Relaxed structures from a DFT study of a free-standing (101) film of 3 cation layers cut from tetragonal (P42/nmc) ZrO2; indexed on a 3.6 × 3.6 × 5.2 Å cell, with 4 H2O taken up on each face per 45 Å² cell

They can include metastable forms, forms that only their symmetry keeps from distorting, and reference structures, such as a clean host or a free molecule. Many lattices were held, and may come from another functional. Learned potentials proposed many of the starting structures, and made any amorphous part.

A film (16 H, 32 O and 12 Zr atoms), relaxed in r2SCAN+rVV10:
60
Lattice="7.1895 0 0 3.5947 6.3247 0 0 0 25.7" pbc="T T F"
H 1.797 1.194 6.995
H 5.392 1.194 6.995
H 2.84 3.241 7.48
H 4.352 3.24 7.48
H 6.435 3.241 7.48
H 7.947 3.24 7.48
O 3.597 3.869 7.573
O 7.191 3.869 7.573
O 1.799 1.871 7.675
O 5.393 1.872 7.675
H 3.596 6.19 7.88
H 7.191 6.19 7.88
O 3.597 0.019 8.829
O 7.191 0.019 8.829
O 5.394 3.624 9.555
O 8.989 3.624 9.555
Zr 1.799 1.43 9.754
Zr 5.394 1.43 9.754
Zr 3.597 4.471 9.939
Zr 7.191 4.471 9.939
O 3.596 2.106 10.452
O 7.191 2.106 10.452
O 5.393 5.91 10.73
O 8.988 5.91 10.73
O 3.596 4.362 11.954
O 7.191 4.362 11.954
O 1.799 1.688 12.305
O 5.394 1.688 12.305
Zr 5.394 5.74 12.794
Zr 8.989 5.74 12.794
Zr 3.596 2.485 12.906
Zr 7.191 2.485 12.906
O 3.596 0.213 13.394
O 7.191 0.213 13.394
O 5.394 3.864 13.746
O 8.989 3.864 13.746
O 3.596 2.315 14.97
O 7.191 2.315 14.97
O 5.394 6.12 15.247
O 8.988 6.12 15.247
Zr 5.394 3.754 15.761
Zr 8.989 3.754 15.761
Zr 3.596 0.471 15.945
Zr 7.191 0.471 15.945
O 3.596 4.601 16.144
O 7.191 4.601 16.144
O 1.799 1.881 16.87
O 5.394 1.881 16.87
H 1.799 2.034 17.819
H 5.394 2.034 17.82
O 3.596 0.028 18.024
O 7.191 0.028 18.024
O 5.394 4.356 18.126
O 8.989 4.356 18.126
H 4.637 4.984 18.219
H 6.149 4.985 18.219
H 8.232 4.983 18.219
H 9.744 4.985 18.219
H 3.596 0.705 18.705
H 7.191 0.706 18.705

A film (16 H, 32 O and 12 Zr atoms), relaxed in r2SCAN+rVV10:
60
Lattice="7.1895 0 0 3.5947 6.3247 0 0 0 25.9" pbc="T T F"
H 1.785 1.189 6.99
H 5.376 1.19 7.001
H 2.829 3.234 7.478
H 4.342 3.226 7.484
H 6.421 3.243 7.475
H 7.932 3.245 7.471
O 3.588 3.858 7.573
O 7.176 3.873 7.562
O 1.782 1.866 7.67
O 5.384 1.867 7.68
H 3.579 6.199 7.88
H 7.178 6.184 7.881
O 3.582 0.016 8.83
O 7.178 0.014 8.831
O 8.972 3.622 9.547
O 5.386 3.621 9.556
Zr 1.788 1.426 9.748
Zr 5.383 1.426 9.762
Zr 3.584 4.462 9.931
Zr 7.18 4.472 9.939
O 3.583 2.113 10.436
O 7.184 2.101 10.461
O 5.38 5.907 10.728
O 8.972 5.904 10.731
O 3.57 4.355 11.952
O 7.167 4.366 11.958
O 1.811 1.68 12.311
O 5.37 1.692 12.301
Zr 5.398 5.739 12.792
Zr 9.001 5.719 12.796
Zr 3.588 2.5 12.919
Zr 7.185 2.475 12.899
O 7.194 0.219 13.344
O 3.607 0.203 13.439
O 5.354 3.872 13.759
O 8.96 3.851 13.759
O 7.095 2.31 14.938
O 3.549 2.34 14.996
O 5.393 6.111 15.244
O 9.04 6.065 15.225
Zr 3.649 0.441 15.819
Zr 5.429 3.748 15.772
Zr 9.028 3.767 15.798
Zr 7.221 0.498 15.983
O 3.636 4.593 16.219
O 7.198 4.607 16.196
O 5.467 1.869 16.863
O 1.5 1.975 16.878
H 2.061 1.71 17.63
H 5.09 1.648 17.726
O 3.5 0.525 17.901
O 0.029 0.031 18.071
O 9.029 4.401 18.148
O 5.412 4.461 18.314
H 8.13 4.721 18.294
H 4.688 5.16 18.305
H 9.62 5.191 18.257
H 6.608 6.139 18.336
H 7.28 0.798 18.647
H 5.089 3.778 18.91
